Relaxed structures: Fm-3m SnF3(100) on Fm-3m KCl(100)

1 cell of SnF3(100) on 2 of KCl(100), with [01-1] along [001]; the film is strained by +1.6% and +1.6% in the plane and −0.1% along its normal. The learned potential PET-MAD placed the film on the substrate, for up to three pairs of terminations. DFT then relaxed up to 6 Å on each side of the interface, with the rest of the substrate held and the rest of the film rigid, and the same atoms of each slab alone.

The interface (12 Cl, 30 F, 12 K and 10 Sn atoms), relaxed in r2SCAN+rVV10:
64
Lattice="4.4126 4.4126 0 -4.4126 4.4126 0 0 0 51.2" pbc="T T F"
Cl -0.002 0.002 6.678
K -2.207 2.208 6.704
K 2.205 2.208 6.704
Cl -0.002 4.414 6.678
Cl -2.204 2.209 9.797
Cl 2.209 2.209 9.797
K -4.405 4.418 9.796
K 0.007 4.418 9.796
Cl 0 0 12.921
K -2.206 2.206 12.921
K 2.206 2.206 12.921
Cl 0 4.413 12.921
K 0 0 16.041
Cl -2.206 2.206 16.041
Cl 2.206 2.206 16.041
K 0 4.413 16.041
Cl -4.397 4.418 19.104
K 2.206 6.612 19.114
Cl -0.001 4.404 19.238
K -2.191 6.626 19.221
K 0.023 0.049 22.142
Cl 2.206 6.577 22.121
K -0.012 4.388 22.491
Cl -2.17 6.628 22.651
F 0.463 7.965 24.458
F -0.871 3.506 24.903
F 1.912 5.664 25.536
Sn 2.54 2.943 25.7
Sn -2.564 3.19 25.8
F -2.541 5.207 26.159
F 0.071 7.314 26.831
F -1.745 3.014 27.587
F 1.88 3.197 27.807
F -0.071 3.012 29.797
Sn -2.498 3.181 29.803
Sn 1.914 3.181 29.803
F 1.741 5.165 29.808
F -2.334 5.61 29.805
F -0.515 7.761 29.811
F 1.909 3.18 31.789
F -2.493 3.182 32.153
Sn -2.499 3.181 34.138
Sn 1.915 3.181 34.138
F -0.515 3.349 34.146
F -2.671 5.165 34.143
F 2.079 5.61 34.14
F -0.071 7.425 34.132
F -2.503 3.18 36.124
F 1.919 3.182 36.488
F -0.071 3.012 38.467
Sn -2.498 3.181 38.473
Sn 1.914 3.181 38.473
F 1.741 5.165 38.478
F -2.334 5.61 38.475
F -0.515 7.761 38.481
F 1.932 3.176 40.504
F -1.945 3.164 40.64
F 0.176 7.59 42.178
F -2.248 5.202 42.415
F 2.161 5.588 42.497
Sn -2.255 3.182 42.606
Sn 2.207 3.146 42.671
F -0.248 3.185 42.738
F -2.59 3.261 44.481

The strained slab of Fm-3m SnF3(100) alone (30 F and 10 Sn atoms), relaxed in r2SCAN+rVV10:
40
Lattice="4.4126 4.4126 0 -4.4126 4.4126 0 0 0 34.56" pbc="T T F"
F -2.515 3.282 6.959
Sn -2.289 3.435 8.839
F -0.268 3.433 8.759
Sn 2.13 3.417 8.752
F -2.293 5.464 8.812
F 2.138 5.857 9.145
F 0.136 7.854 9.193
F -2.032 3.649 10.792
F 1.921 3.246 10.889
F -0.1 3.049 12.916
Sn -2.528 3.218 12.922
Sn 1.884 3.218 12.922
F 1.712 5.202 12.927
F -2.364 5.647 12.924
F -0.545 7.798 12.929
F 1.879 3.217 14.908
F -2.523 3.219 15.272
Sn -2.528 3.218 17.257
Sn 1.885 3.218 17.257
F -0.545 3.386 17.265
F -2.701 5.202 17.262
F 2.049 5.647 17.259
F -0.1 7.462 17.251
F -2.533 3.217 19.243
F 1.89 3.219 19.607
F -0.1 3.049 21.586
Sn -2.528 3.218 21.592
Sn 1.884 3.218 21.592
F 1.712 5.202 21.597
F -2.364 5.647 21.594
F -0.545 7.798 21.6
F 1.902 3.213 23.623
F -1.974 3.201 23.759
F 0.146 7.627 25.297
F -2.277 5.239 25.534
F 2.131 5.625 25.616
Sn -2.285 3.219 25.725
Sn 2.177 3.183 25.79
F -0.278 3.222 25.857
F -2.619 3.298 27.599
